Relaxed structures from a DFT study of Sn on Ti's site in TiO2 (I41/amd)

They can include metastable forms, forms that only their symmetry keeps from distorting, and reference structures, such as a clean host or a free molecule. Many lattices were held, and may come from another functional. Learned potentials proposed many of the starting structures, and made any amorphous part.

A supercell with the defect (108 O, 1 Sn and 53 Ti atoms, charge +1, net moment 1 μB), relaxed in HSE06:
162
Lattice="-3.7775 7.5551 9.5809 -7.5551 3.7775 -9.5809 -13.2214 -1.8888 4.7904" pbc="T T T"
O -15.143 2.829 -6.406
O -11.416 2.835 -6.357
O -7.556 2.836 -6.201
Ti -13.321 2.844 -5.958
Ti -9.661 2.839 -5.899
Ti -5.453 2.837 -5.896
O -13.26 4.725 -5.564
O -9.404 4.707 -5.571
O -16.997 2.838 -4.01
O -13.239 2.837 -4.002
O -9.522 2.837 -3.965
O -5.583 2.834 -3.962
O -9.441 6.605 -4.015
Ti -16.998 4.728 -3.587
Ti -13.225 4.732 -3.586
Ti -9.435 4.736 -3.568
O -15.117 4.737 -3.165
O -11.339 4.742 -3.177
O -7.552 4.702 -3.171
O -16.921 0.947 -1.565
O -13.194 0.941 -1.61
O -9.432 0.933 -1.612
O -5.664 0.931 -1.608
O -1.895 0.961 -1.62
O -20.776 4.72 -1.622
O -17.002 4.693 -1.607
O -13.224 4.717 -1.614
O -9.439 4.726 -1.615
O -5.666 4.733 -1.609
O -13.231 8.482 -1.628
O -9.437 8.483 -1.63
Ti -11.336 8.464 -1.258
Ti -15.018 0.948 -1.166
Ti -11.303 0.949 -1.195
Ti -7.542 0.954 -1.183
Ti -3.769 0.961 -1.194
Ti -18.891 4.727 -1.199
Ti -15.114 4.718 -1.193
Ti -11.343 4.719 -1.207
Ti -7.554 4.72 -1.185
O -18.928 2.819 -0.775
O -15.078 2.836 -0.769
O -11.319 2.827 -0.789
O -7.549 2.834 -0.778
O -3.779 2.834 -0.78
O -18.882 6.604 -0.782
O -15.114 6.61 -0.777
O -11.332 6.598 -0.798
O -7.556 6.611 -0.776
O -11.334 10.389 -0.847
O -15.102 0.945 0.789
O -11.329 0.942 0.773
O -7.559 0.945 0.779
O -3.785 0.947 0.781
O -18.886 4.718 0.78
O -15.117 4.726 0.785
O -11.335 4.711 0.768
O -7.553 4.722 0.782
O -11.334 8.436 0.755
O -15.122 8.497 0.781
Ti -18.89 2.846 1.225
Ti -15.11 2.843 1.205
Ti -11.328 2.83 1.192
Ti -7.556 2.836 1.205
Ti -3.779 2.835 1.203
Ti -22.648 6.61 1.189
Ti -18.88 6.609 1.199
Ti -15.109 6.61 1.205
Ti -11.33 6.586 1.2
Ti -7.553 6.612 1.206
Ti -15.155 10.386 1.172
Sn -11.333 10.389 1.191
O -13.218 2.839 1.614
O -9.443 2.832 1.614
O -5.667 2.837 1.62
O -16.993 2.852 1.622
O -20.772 6.608 1.611
O -17.001 6.606 1.623
O -13.227 6.594 1.62
O -9.438 6.592 1.62
O -13.284 10.388 1.718
O -11.331 -0.93 3.163
O -15.107 2.841 3.179
O -11.328 2.845 3.17
O -7.56 2.838 3.173
O -3.778 2.808 3.182
O -18.892 6.609 3.175
O -15.111 6.64 3.183
O -11.331 6.614 3.168
O -7.555 6.635 3.182
Ti -13.228 -0.904 3.536
Ti -9.481 -0.927 3.598
Ti -16.989 2.841 3.595
Ti -13.215 2.842 3.581
Ti -9.447 2.839 3.591
Ti -5.672 2.835 3.592
Ti -1.891 2.838 3.588
Ti -20.779 6.596 3.591
Ti -17.005 6.608 3.595
Ti -13.222 6.606 3.587
Ti -9.445 6.606 3.59
Ti -5.661 6.609 3.59
O -9.451 0.949 4.013
O -13.217 0.962 3.991
O -16.994 4.724 4.011
O -13.221 4.737 4.004
O -9.443 4.729 4.009
O -5.671 4.722 4.004
O -20.79 8.499 4.03
O -17.029 8.498 4.022
O -13.179 8.519 4.014
O -9.481 8.516 4.015
O -13.221 -0.878 5.547
O -17.002 2.834 5.57
O -9.443 2.839 5.568
O -5.675 2.837 5.568
O -13.218 2.85 5.559
O -20.769 6.609 5.573
O -16.999 6.606 5.573
O -13.218 6.619 5.568
O -9.447 6.616 5.568
O -5.668 6.606 5.57
Ti -13.22 0.974 5.992
Ti -16.998 4.718 5.99
Ti -13.221 4.727 5.986
Ti -9.448 4.72 5.988
Ti -5.684 4.721 5.979
Ti -20.733 8.497 5.965
Ti -16.983 8.489 5.974
Ti -13.21 8.488 6.001
Ti -9.451 8.484 6.006
O -15.115 0.968 6.409
O -11.328 0.971 6.412
O -18.887 4.719 6.411
O -15.108 4.726 6.403
O -11.332 4.73 6.404
O -7.562 4.73 6.403
O -3.778 4.712 6.389
O -18.872 8.498 6.417
O -15.105 8.485 6.403
O -11.328 8.528 6.409
O -7.554 8.478 6.408
O -22.605 8.5 6.51
O -16.994 4.713 7.964
O -13.219 4.714 7.961
O -9.444 4.721 7.964
Ti -15.108 4.719 8.375
Ti -11.333 4.716 8.379
Ti -7.558 4.706 8.381
O -15.104 2.826 8.794
O -18.859 6.608 8.807
O -15.098 6.603 8.797
O -11.333 6.607 8.801
O -7.546 6.609 8.82
O -15.111 4.714 10.355
O -11.335 4.715 10.356
Ti -18.904 6.6 10.769
Ti -15.098 6.603 10.756
Ti -11.345 6.602 10.756
O -16.999 6.613 11.183
O -13.227 6.604 11.188
O -9.466 6.611 11.203
